Relaxed structures: Pm-3m TmTl(110) on Ia-3 In2O3(110)

4 cells of TmTl(110) on 1 of In2O3(110), with [1-1-2] along [1-1-1]; the film is strained by −3.2% and −3.2% in the plane and +3.4% along its normal. The learned potential PET-MAD placed the film on the substrate, for up to three pairs of terminations. DFT then relaxed up to 6 Å on each side of the interface, with the rest of the substrate held and the rest of the film rigid, and the same atoms of each slab alone.

The interface (48 In, 72 O, 20 Tl and 20 Tm atoms), relaxed in r2SCAN+rVV10:
160
Lattice="8.7904 0 0 -2.9301 8.2877 0 0 0 48" pbc="T T F"
O 5.238 4.043 7.092
O 7.971 2.082 7.15
O 3.271 1.745 7.322
O 2.665 6.654 7.321
In 1.256 2.319 7.39
In -1.455 4.167 7.512
In 1.458 8.286 7.505
O 0.714 4.318 7.604
O -2.014 6.248 7.625
In 4.649 6.015 7.681
In 4.574 2.972 8.833
O 0.418 7.234 9.019
O 5.415 0.959 9.077
O 0.979 1.196 9.114
In 1.666 5.467 9.094
In 7.533 1.316 9.168
O 3.728 4.884 9.323
O 4.901 7.501 9.317
O 6.699 3.355 9.399
In -1.678 7.342 9.414
O 0.862 4.142 10.614
O 3.621 2.295 10.673
In 4.191 0.141 10.75
O 6.532 5.861 10.917
In 1.471 2.06 11.011
In 4.378 6.213 10.977
O 2.234 6.554 11.013
O 8.112 1.843 11.245
In -1.255 3.996 11.227
O -0.832 8.263 11.298
In 1.661 5.041 12.518
O 5.007 0.755 12.599
O 5.007 7.531 12.596
O 3.887 4.938 12.659
In 4.199 2.83 12.759
In -1.662 6.974 12.759
O 1.973 2.9 12.919
O 6.29 3.239 12.859
O -0.429 5.159 12.923
In 7.129 1.175 13
O -0.69 8.175 14.23
O 1.973 6.181 14.294
In 4.199 6.355 14.313
O -0.429 2.224 14.49
In 4.395 0 14.553
In -1.465 4.144 14.553
O 6.29 6.064 14.617
In 1.661 1.933 14.794
O 3.887 2.107 14.813
O 6.55 0.113 14.877
In -1.269 7.113 16.107
O 6.29 3.129 16.184
O -0.429 5.049 16.248
O 3.887 5.387 16.188
In 7.522 1.314 16.348
In 1.661 5.458 16.348
O 1.973 3.35 16.447
O 0.853 0.757 16.511
O 0.853 7.533 16.508
In 4.199 3.247 16.588
O 3.783 8.286 17.819
In 7.129 4.283 17.901
O -2.24 6.439 17.883
O 3.62 1.735 18.078
In 1.465 2.072 18.142
In 4.395 6.216 18.142
O -0.69 2.408 18.206
O 2.24 5.992 18.402
In 1.661 8.149 18.383
O 5.007 4.146 18.465
In 7.522 0.897 19.696
O 0.957 0.794 19.837
O 2.077 3.387 19.773
O -0.853 4.899 19.777
In 4.199 2.83 19.936
In -1.662 6.974 19.936
O 0.429 7.383 20.036
O 5.431 1.015 20.1
O 4.903 7.044 20.096
In 1.269 5.319 20.177
O 5.17 4.031 21.407
O 7.833 2.037 21.471
In 1.269 2.211 21.49
In 4.395 0 21.731
In -1.465 4.144 21.731
O 2.501 6.368 21.667
O 3.36 1.92 21.794
In 4.592 6.077 21.971
O -1.973 6.25 21.99
O 0.69 4.257 22.054
In 4.582 2.959 23.284
O 0.968 1.253 23.378
O 0.436 7.291 23.386
O 5.418 0.913 23.457
In 7.516 1.309 23.491
In 1.652 5.467 23.515
O 4.901 7.499 23.613
O 6.708 3.387 23.67
O 3.768 4.879 23.685
In -1.654 7.406 23.739
O 0.893 4.162 25.04
In 4.215 0.143 25.114
O 3.669 2.289 25.161
O 6.559 5.923 25.244
In 1.481 2.091 25.307
In 4.389 6.196 25.26
O 2.241 6.569 25.384
O 8.103 1.833 25.543
In -1.252 4.03 25.483
O 2.095 0.03 25.668
In 1.642 5.108 26.932
O 3.862 4.933 26.977
O 4.889 7.431 26.97
O 5.011 0.653 27.143
O 6.318 3.292 27.138
In -1.656 7.03 27.095
In 4.178 2.824 27.206
O -0.482 5.112 27.245
In 7.183 1.186 27.303
O 1.808 2.831 27.332
Tm 4.352 6.208 28.628
Tm 7.276 4.195 28.839
Tm 4.548 0.221 29.141
Tm 1.587 2.325 29.305
Tl 1.519 5.462 29.917
Tl -1.39 7.44 29.896
Tl 7.505 1.125 30.074
Tl 4.471 3.261 30.103
Tl 3.055 1.222 32.331
Tl 5.942 5.343 32.283
Tl 3.037 7.395 32.278
Tl 0.079 3.314 32.362
Tm 0.069 6.411 32.419
Tm 0.142 0.147 32.496
Tm 5.989 2.225 32.518
Tm 2.989 4.342 32.496
Tm 4.496 0.18 35.125
Tl 7.426 1.216 35.125
Tm 1.566 2.252 35.125
Tl 4.496 3.288 35.125
Tm -1.365 4.324 35.125
Tl 1.566 5.36 35.125
Tm 4.496 6.396 35.125
Tl -1.365 7.432 35.125
Tm 0.103 0.188 37.879
Tl 3.035 1.226 37.927
Tm 5.963 2.26 37.879
Tl 0.105 3.298 37.927
Tm 3.033 4.332 37.879
Tl 5.965 5.37 37.927
Tm 0.103 6.404 37.879
Tl 3.035 7.441 37.927
Tm 4.498 0.19 40.717
Tm 1.568 2.262 40.717
Tm -1.362 4.334 40.717
Tm 4.498 6.406 40.717
Tl 7.429 1.224 40.789
Tl 4.499 3.296 40.789
Tl 1.568 5.368 40.789
Tl -1.362 7.44 40.789

The strained slab of Pm-3m TmTl(110) alone (20 Tl and 20 Tm atoms), relaxed in r2SCAN+rVV10:
40
Lattice="8.7904 0 0 -2.9301 8.2877 0 0 0 25.6" pbc="T T F"
Tl 7.431 1.252 7.177
Tl 4.501 3.324 7.178
Tl 1.57 5.396 7.177
Tl -1.359 7.467 7.178
Tm 4.5 0.215 7.41
Tm 1.57 2.287 7.411
Tm -1.36 4.359 7.41
Tm 4.5 6.431 7.411
Tm 0.096 0.201 10.077
Tl 3.026 1.236 10.089
Tm 5.956 2.272 10.077
Tl 0.096 3.309 10.089
Tm 3.026 4.345 10.077
Tl 5.957 5.38 10.089
Tm 0.096 6.416 10.077
Tl 3.026 7.452 10.089
Tm 4.483 0.186 12.794
Tl 7.413 1.222 12.794
Tm 1.553 2.258 12.794
Tl 4.483 3.294 12.794
Tm -1.377 4.33 12.794
Tl 1.553 5.366 12.794
Tm 4.483 6.402 12.794
Tl -1.377 7.438 12.794
Tm 0.091 0.194 15.548
Tm 5.951 2.266 15.548
Tm 3.021 4.338 15.548
Tm 0.091 6.41 15.548
Tl 3.023 1.232 15.596
Tl 0.093 3.304 15.596
Tl 5.953 5.376 15.596
Tl 3.023 7.448 15.596
Tm 4.486 0.196 18.386
Tm 1.556 2.268 18.386
Tm -1.375 4.34 18.386
Tm 4.486 6.412 18.386
Tl 7.416 1.23 18.458
Tl 4.486 3.302 18.458
Tl 1.556 5.374 18.458
Tl -1.374 7.446 18.458

The interface (48 In, 72 O, 20 Tl and 20 Tm atoms), relaxed in r2SCAN+rVV10:
160
Lattice="8.7904 0 0 -2.9301 8.2877 0 0 0 48" pbc="T T F"
O 0.902 1.306 7.159
O 0.32 7.02 7.151
O 5.418 1.057 7.259
O 3.664 4.838 7.33
In 4.798 3.086 7.376
O 6.845 3.385 7.406
In 1.691 5.518 7.425
O 5 7.516 7.449
In 7.545 1.299 7.46
In -1.684 7.495 7.597
O 0.865 4.147 8.74
In 4.213 0.156 8.776
O 3.604 2.319 8.896
O 6.551 5.867 9.028
In 4.423 6.233 9.016
In 1.469 2.082 9.074
O 2.29 6.598 9.171
In -1.246 4.022 9.323
O 2.134 0.012 9.427
O -0.659 1.901 9.457
O 5.002 0.757 10.716
In 1.678 5.042 10.661
O 3.889 4.952 10.735
O 5.015 7.529 10.72
In 4.196 2.835 10.923
In -1.663 6.976 10.886
O 6.278 3.258 10.988
O -0.416 5.165 11.037
In 7.112 1.171 11.147
O 1.969 2.919 11.05
O -0.69 8.175 12.35
O 1.973 6.181 12.414
In 4.199 6.355 12.433
O -0.429 2.224 12.609
In 4.395 0 12.673
In -1.465 4.144 12.673
O 6.29 6.064 12.737
In 1.661 1.933 12.914
O 3.887 2.107 12.933
O 6.55 0.113 12.997
In -1.269 7.113 14.227
O 6.29 3.129 14.304
O 3.887 5.387 14.308
O -0.429 5.049 14.368
In 7.522 1.314 14.468
In 1.661 5.458 14.468
O 0.853 0.757 14.631
O 1.973 3.35 14.567
O 0.853 7.533 14.627
In 4.199 3.247 14.708
O 3.783 8.286 15.939
In 7.129 4.283 16.021
O -2.24 6.439 16.002
O 3.62 1.735 16.198
In 1.465 2.072 16.262
O -0.69 2.408 16.326
In 4.395 6.216 16.262
O 2.24 5.992 16.521
In 1.661 8.149 16.503
O 5.007 4.146 16.585
In 7.522 0.897 17.816
O 2.077 3.387 17.893
O -0.853 4.899 17.896
O 0.957 0.794 17.956
In 4.199 2.83 18.056
In -1.662 6.974 18.056
O 5.431 1.015 18.22
O 4.903 7.044 18.216
O 0.429 7.383 18.156
In 1.269 5.319 18.297
O 5.17 4.031 19.527
O 7.833 2.037 19.591
In 1.269 2.211 19.61
O 2.501 6.368 19.787
In 4.395 0 19.851
O 3.36 1.92 19.914
In -1.465 4.144 19.851
In 4.592 6.077 20.091
O -1.973 6.25 20.11
O 0.69 4.257 20.174
In 4.592 2.969 21.404
O 5.431 0.905 21.545
O 0.957 1.243 21.485
O 0.429 7.272 21.481
In 7.522 1.314 21.645
In 1.661 5.458 21.645
O 4.903 7.494 21.745
O 6.713 3.389 21.805
O 3.783 4.901 21.808
In -1.661 7.391 21.886
O 0.859 4.137 23.122
In 4.192 0.137 23.183
O 3.625 2.292 23.181
In 1.465 2.069 23.415
O 6.552 5.885 23.386
In 4.392 6.215 23.43
O 2.232 6.556 23.521
O 8.1 1.835 23.698
In -1.262 4.006 23.656
O 2.078 0.007 23.791
In 1.656 5.045 24.98
O 4.923 0.732 25.114
O 3.85 4.948 25.148
O 4.975 7.472 25.097
In 4.221 2.85 25.198
In -1.681 7 25.219
O 6.322 3.225 25.324
In 7.077 1.103 25.407
O 1.987 2.891 25.369
O -0.426 5.162 25.385
O 2.14 0.011 26.849
O 1.839 6.063 26.915
In 4.196 6.239 26.87
O -0.52 1.967 27.005
In -1.412 4.105 27.001
In 4.33 0.011 27.077
O 6.362 6.114 27.058
O 6.472 0.025 27.281
In 1.644 2.141 27.276
O 4.121 2.285 27.298
Tm -1.486 7.229 28.594
Tm 7.412 1.097 28.786
Tm 1.558 5.344 28.846
Tm 4.341 3.001 29.192
Tl -1.424 4.171 29.866
Tl 4.425 6.202 29.868
Tl 1.385 8.216 30.025
Tl 1.415 2.039 30.071
Tl 2.938 4.198 32.235
Tl 0.018 6.27 32.225
Tl 0.02 0.014 32.313
Tl 5.892 2.082 32.306
Tm -0.013 3.172 32.446
Tm 5.901 5.199 32.381
Tm 2.982 7.264 32.411
Tm 2.942 1.087 32.499
Tl 4.411 0.022 35.087
Tm 7.341 1.058 35.087
Tl 1.48 2.094 35.087
Tm 4.411 3.13 35.087
Tl -1.45 4.166 35.087
Tm 1.48 5.202 35.087
Tl 4.411 6.238 35.087
Tm -1.45 7.274 35.087
Tm 2.948 1.066 37.842
Tm 0.018 3.138 37.842
Tm 5.878 5.21 37.842
Tm 2.948 7.282 37.842
Tl 0.02 0.032 37.89
Tl 5.88 2.103 37.89
Tl 2.95 4.175 37.89
Tl 0.02 6.247 37.89
Tm 7.343 1.068 40.679
Tm 4.413 3.14 40.679
Tm 1.483 5.212 40.679
Tm -1.447 7.284 40.679
Tl 4.414 0.03 40.751
Tl 1.483 2.102 40.751
Tl -1.447 4.174 40.751
Tl 4.413 6.246 40.751
